Relaxed structures from a DFT study of the etch step Cl2(g) → Cl (on 1 O) + Cl (on 1 Sn) (Cl2 breaking its Cl-Cl bond) on bare rutile SnO2(110)

They can include metastable forms, forms that only their symmetry keeps from distorting, and reference structures, such as a clean host or a free molecule. Many lattices were held, and may come from another functional. Learned potentials proposed many of the starting structures, and made any amorphous part.

A slab (2 Cl, 96 O and 48 Sn atoms), relaxed in r2SCAN+rVV10 with the first 72 atoms held:
146
Lattice="11.7086 0 0 4.0184 10.9974 0 0 0 27.5" pbc="T T F"
O 7.163 0.916 6
O 9.784 2.749 6
O 12.405 4.582 6
O 3.318 6.415 6
O 5.939 8.248 6
O 8.56 10.081 6
Sn 5.852 0 7.164
Sn 8.473 1.833 7.164
Sn 11.095 3.666 7.164
Sn 13.716 5.498 7.164
Sn 4.628 7.331 7.164
Sn 7.25 9.164 7.164
O 9.682 0.104 7.285
O 4.644 1.728 7.286
O 12.303 1.937 7.285
O 7.265 3.561 7.286
O 3.216 3.77 7.285
O 9.886 5.394 7.286
O 5.837 5.603 7.285
O 12.507 7.226 7.286
O 8.458 7.436 7.285
O 3.42 9.059 7.286
O 11.079 9.269 7.285
O 6.041 10.892 7.286
Sn 11.706 0 7.57
Sn 2.619 1.833 7.57
Sn 5.24 3.666 7.57
Sn 7.861 5.498 7.57
Sn 10.482 7.331 7.57
Sn 13.104 9.164 7.57
O 7.163 0.916 8.616
O 9.784 2.749 8.616
O 12.405 4.582 8.616
O 3.318 6.415 8.616
O 5.939 8.248 8.616
O 8.56 10.08 8.616
O 11.706 0 9.556
O 2.619 1.833 9.556
O 5.24 3.666 9.556
O 7.861 5.499 9.556
O 10.482 7.332 9.556
O 13.103 9.165 9.556
Sn 7.163 0.916 10.634
Sn 9.784 2.749 10.634
Sn 12.405 4.582 10.634
Sn 3.317 6.415 10.634
Sn 5.939 8.248 10.634
Sn 8.56 10.081 10.634
O 9.226 0.756 10.745
O 5.099 1.077 10.744
O 11.847 2.589 10.745
O 7.72 2.91 10.744
O 2.76 4.421 10.745
O 10.341 4.743 10.744
O 5.381 6.254 10.745
O 12.962 6.576 10.744
O 8.002 8.087 10.745
O 3.875 8.409 10.744
O 10.623 9.92 10.745
O 6.496 10.242 10.744
Sn 1.308 0.916 10.898
Sn 3.929 2.749 10.898
Sn 6.551 4.582 10.898
Sn 9.172 6.415 10.898
Sn 11.793 8.248 10.898
Sn 14.414 10.081 10.898
O 11.706 0 12.166
O 2.619 1.833 12.166
O 5.24 3.666 12.166
O 7.861 5.498 12.166
O 10.482 7.331 12.166
O 13.104 9.164 12.166
O 7.186 0.907 12.723
O 9.794 2.734 12.734
O 12.405 4.557 12.723
O 3.328 6.406 12.719
O 5.946 8.237 12.723
O 8.564 10.067 12.719
Sn 8.484 1.834 14.022
Sn 11.089 3.656 14.022
Sn 13.715 5.494 13.978
Sn 4.633 7.325 13.995
Sn 7.253 9.157 13.994
Sn 9.874 10.996 13.977
O 4.684 1.67 14.107
O 7.304 3.504 14.129
O 9.925 5.337 14.128
O 12.547 7.168 14.107
O 3.463 8.998 14.124
O 6.083 10.831 14.124
O 9.65 0.152 14.179
Sn 2.628 1.825 14.246
O 12.268 1.983 14.179
O 3.179 3.824 14.165
O 5.801 5.655 14.167
O 8.421 7.487 14.167
Sn 13.107 9.152 14.246
O 11.04 9.321 14.165
Sn 4.025 10.985 14.249
Sn 5.246 3.656 14.258
Sn 7.868 5.488 14.262
Sn 10.488 7.322 14.258
O 7.121 0.942 15.324
O 12.394 4.629 15.324
O 3.304 6.434 15.335
O 5.931 8.258 15.342
O 8.545 10.1 15.335
O 9.764 2.777 15.377
O 2.691 1.769 16.266
O 5.274 3.621 16.287
O 7.883 5.466 16.291
O 10.511 7.283 16.286
O 13.138 9.073 16.266
O 4.077 10.91 16.281
Sn 7.151 0.916 17.307
Sn 12.408 4.592 17.308
Sn 3.315 6.425 17.322
Sn 5.952 8.227 17.328
Sn 8.55 10.085 17.322
O 9.172 0.743 17.374
O 11.876 2.634 17.376
Sn 9.82 2.696 17.406
O 2.73 4.474 17.565
O 5.339 6.295 17.576
O 7.978 8.14 17.576
O 10.583 9.965 17.565
Sn 1.325 0.93 17.679
O 5.134 1.011 17.67
Sn 3.933 2.751 17.742
O 7.779 2.822 17.695
Sn 6.563 4.563 17.746
O 10.402 4.656 17.696
Sn 9.184 6.395 17.746
O 13.011 6.519 17.67
Sn 11.788 8.244 17.742
O 3.932 8.363 17.689
Sn 14.394 10.068 17.678
O 6.518 10.172 17.689
O 11.582 0.177 18.875
O 2.581 1.862 18.895
O 5.227 3.683 18.917
O 7.816 5.561 18.913
O 10.469 7.349 18.917
O 13.087 9.209 18.895
Cl 10.365 1.903 19.95
Cl 9.281 3.431 20.846

A slab (2 Cl, 96 O and 48 Sn atoms), relaxed in r2SCAN+rVV10 with the first 72 atoms held:
146
Lattice="11.7086 0 0 4.0184 10.9974 0 0 0 27.5" pbc="T T F"
O 7.163 0.916 6
O 9.784 2.749 6
O 12.405 4.582 6
O 3.318 6.415 6
O 5.939 8.248 6
O 8.56 10.081 6
Sn 5.852 0 7.164
Sn 8.473 1.833 7.164
Sn 11.095 3.666 7.164
Sn 13.716 5.498 7.164
Sn 4.628 7.331 7.164
Sn 7.25 9.164 7.164
O 9.682 0.104 7.285
O 4.644 1.728 7.286
O 12.303 1.937 7.285
O 7.265 3.561 7.286
O 3.216 3.77 7.285
O 9.886 5.394 7.286
O 5.837 5.603 7.285
O 12.507 7.226 7.286
O 8.458 7.436 7.285
O 3.42 9.059 7.286
O 11.079 9.269 7.285
O 6.041 10.892 7.286
Sn 11.706 0 7.57
Sn 2.619 1.833 7.57
Sn 5.24 3.666 7.57
Sn 7.861 5.498 7.57
Sn 10.482 7.331 7.57
Sn 13.104 9.164 7.57
O 7.163 0.916 8.616
O 9.784 2.749 8.616
O 12.405 4.582 8.616
O 3.318 6.415 8.616
O 5.939 8.248 8.616
O 8.56 10.08 8.616
O 11.706 0 9.556
O 2.619 1.833 9.556
O 5.24 3.666 9.556
O 7.861 5.499 9.556
O 10.482 7.332 9.556
O 13.103 9.165 9.556
Sn 7.163 0.916 10.634
Sn 9.784 2.749 10.634
Sn 12.405 4.582 10.634
Sn 3.317 6.415 10.634
Sn 5.939 8.248 10.634
Sn 8.56 10.081 10.634
O 9.226 0.756 10.745
O 5.099 1.077 10.744
O 11.847 2.589 10.745
O 7.72 2.91 10.744
O 2.76 4.421 10.745
O 10.341 4.743 10.744
O 5.381 6.254 10.745
O 12.962 6.576 10.744
O 8.002 8.087 10.745
O 3.875 8.409 10.744
O 10.623 9.92 10.745
O 6.496 10.242 10.744
Sn 1.308 0.916 10.898
Sn 3.929 2.749 10.898
Sn 6.551 4.582 10.898
Sn 9.172 6.415 10.898
Sn 11.793 8.248 10.898
Sn 14.414 10.081 10.898
O 11.706 0 12.166
O 2.619 1.833 12.166
O 5.24 3.666 12.166
O 7.861 5.498 12.166
O 10.482 7.331 12.166
O 13.104 9.164 12.166
O 7.196 0.927 12.727
O 12.383 4.554 12.727
O 3.312 6.434 12.717
O 5.928 8.263 12.725
O 8.543 10.092 12.717
O 9.79 2.739 12.753
Sn 5.859 0.005 13.964
Sn 13.707 5.493 13.964
Sn 4.627 7.331 13.997
Sn 7.249 9.165 13.998
O 4.689 1.676 14.123
Sn 8.49 1.849 14.066
Sn 11.073 3.654 14.066
O 3.181 3.831 14.117
O 5.793 5.663 14.131
O 12.539 7.166 14.123
O 8.416 7.497 14.131
O 11.033 9.321 14.117
O 9.652 0.15 14.188
Sn 2.631 1.841 14.225
O 12.27 1.98 14.188
O 7.299 3.513 14.161
O 9.919 5.344 14.161
O 3.46 9.012 14.18
Sn 13.091 9.155 14.225
O 6.071 10.838 14.18
Sn 11.703 0.003 14.255
Sn 5.241 3.669 14.257
Sn 7.858 5.502 14.258
Sn 10.478 7.331 14.257
O 7.141 0.889 15.323
O 12.437 4.592 15.323
O 3.312 6.412 15.33
O 5.943 8.241 15.342
O 8.564 10.084 15.33
O 9.785 2.746 15.442
O 2.697 1.849 16.237
O 13.06 9.095 16.237
O 5.208 3.701 16.282
O 7.82 5.556 16.278
O 10.458 7.372 16.282
O 4.026 10.981 16.339
Sn 7.162 0.905 17.309
Sn 12.415 4.577 17.309
Sn 3.314 6.415 17.317
Sn 5.947 8.235 17.329
Sn 8.56 10.083 17.317
O 9.184 0.743 17.483
O 11.872 2.623 17.482
O 7.702 2.833 17.486
O 10.418 4.733 17.486
Sn 1.387 0.98 17.585
O 5.131 1.017 17.614
Sn 9.776 2.758 17.561
O 2.727 4.475 17.629
O 13.006 6.524 17.613
O 3.908 8.383 17.575
O 10.583 9.969 17.629
Sn 14.325 10.028 17.585
O 6.507 10.201 17.575
Sn 6.56 4.569 17.729
O 5.325 6.319 17.654
Sn 9.18 6.401 17.729
O 7.96 8.162 17.654
Sn 3.958 2.766 17.756
Sn 11.766 8.225 17.756
O 11.7 0.007 18.914
O 2.625 1.801 18.881
O 5.252 3.679 18.927
O 7.867 5.489 18.892
O 10.464 7.324 18.927
O 13.13 9.147 18.881
Cl 9.825 2.689 19.914
Cl 4.61 10.144 20.233

A slab (2 Cl, 96 O and 48 Sn atoms), relaxed in r2SCAN+rVV10 with the first 72 atoms held:
146
Lattice="11.7086 0 0 4.0184 10.9974 0 0 0 27.5" pbc="T T F"
O 7.163 0.916 6
O 9.784 2.749 6
O 12.405 4.582 6
O 3.318 6.415 6
O 5.939 8.248 6
O 8.56 10.081 6
Sn 5.852 0 7.164
Sn 8.473 1.833 7.164
Sn 11.095 3.666 7.164
Sn 13.716 5.498 7.164
Sn 4.628 7.331 7.164
Sn 7.25 9.164 7.164
O 9.682 0.104 7.285
O 4.644 1.728 7.286
O 12.303 1.937 7.285
O 7.265 3.561 7.286
O 3.216 3.77 7.285
O 9.886 5.394 7.286
O 5.837 5.603 7.285
O 12.507 7.226 7.286
O 8.458 7.436 7.285
O 3.42 9.059 7.286
O 11.079 9.269 7.285
O 6.041 10.892 7.286
Sn 11.706 0 7.57
Sn 2.619 1.833 7.57
Sn 5.24 3.666 7.57
Sn 7.861 5.498 7.57
Sn 10.482 7.331 7.57
Sn 13.104 9.164 7.57
O 7.163 0.916 8.616
O 9.784 2.749 8.616
O 12.405 4.582 8.616
O 3.318 6.415 8.616
O 5.939 8.248 8.616
O 8.56 10.08 8.616
O 11.706 0 9.556
O 2.619 1.833 9.556
O 5.24 3.666 9.556
O 7.861 5.499 9.556
O 10.482 7.332 9.556
O 13.103 9.165 9.556
Sn 7.163 0.916 10.634
Sn 9.784 2.749 10.634
Sn 12.405 4.582 10.634
Sn 3.317 6.415 10.634
Sn 5.939 8.248 10.634
Sn 8.56 10.081 10.634
O 9.226 0.756 10.745
O 5.099 1.077 10.744
O 11.847 2.589 10.745
O 7.72 2.91 10.744
O 2.76 4.421 10.745
O 10.341 4.743 10.744
O 5.381 6.254 10.745
O 12.962 6.576 10.744
O 8.002 8.087 10.745
O 3.875 8.409 10.744
O 10.623 9.92 10.745
O 6.496 10.242 10.744
Sn 1.308 0.916 10.898
Sn 3.929 2.749 10.898
Sn 6.551 4.582 10.898
Sn 9.172 6.415 10.898
Sn 11.793 8.248 10.898
Sn 14.414 10.081 10.898
O 11.706 0 12.166
O 2.619 1.833 12.166
O 5.24 3.666 12.166
O 7.861 5.498 12.166
O 10.482 7.331 12.166
O 13.104 9.164 12.166
O 7.175 0.918 12.721
O 9.785 2.744 12.73
O 12.4 4.573 12.723
O 3.32 6.411 12.72
O 5.941 8.244 12.722
O 8.561 10.074 12.718
Sn 8.48 1.835 14.014
Sn 11.09 3.66 14.008
Sn 13.715 5.495 13.984
Sn 4.629 7.328 13.991
Sn 7.25 9.161 13.992
Sn 9.873 10.996 13.978
O 4.683 1.67 14.135
O 7.304 3.505 14.148
O 3.176 3.824 14.148
O 9.925 5.338 14.144
O 12.548 7.168 14.136
O 3.459 8.999 14.138
O 6.084 10.833 14.136
O 9.646 0.156 14.162
O 12.266 1.989 14.158
O 5.799 5.657 14.15
O 8.42 7.49 14.152
O 11.041 9.321 14.151
Sn 2.622 1.829 14.255
Sn 5.241 3.662 14.254
Sn 7.864 5.495 14.256
Sn 10.485 7.328 14.255
Sn 13.105 9.159 14.254
Sn 4.021 10.992 14.254
O 7.148 0.91 15.323
O 12.407 4.593 15.333
O 3.316 6.415 15.336
O 5.936 8.249 15.338
O 8.559 10.081 15.332
O 9.783 2.765 15.366
O 2.636 1.815 16.28
O 5.232 3.666 16.279
O 7.863 5.502 16.283
O 10.493 7.319 16.283
O 13.117 9.128 16.281
O 4.048 10.959 16.275
Sn 7.164 0.901 17.306
Sn 12.414 4.578 17.316
Sn 3.326 6.406 17.321
Sn 5.94 8.244 17.323
Sn 8.559 10.074 17.318
Sn 9.785 2.742 17.381
O 9.192 0.786 17.496
O 5.141 1.011 17.621
O 11.829 2.64 17.572
O 7.738 2.836 17.561
O 2.729 4.469 17.611
O 10.399 4.69 17.642
O 5.353 6.304 17.618
O 13.012 6.516 17.638
O 7.966 8.134 17.615
O 3.915 8.345 17.639
O 10.585 9.962 17.603
O 6.536 10.178 17.635
Sn 1.312 0.915 17.73
Sn 3.936 2.74 17.738
Sn 6.557 4.568 17.729
Sn 9.18 6.409 17.733
Sn 11.798 8.24 17.74
Sn 14.416 10.078 17.715
O 11.679 0.03 18.898
O 2.621 1.829 18.909
O 5.247 3.661 18.91
O 7.888 5.459 18.908
O 10.48 7.335 18.915
O 13.091 9.196 18.912
Cl 9.519 2.816 20.199
Cl 8.927 0.95 20.594
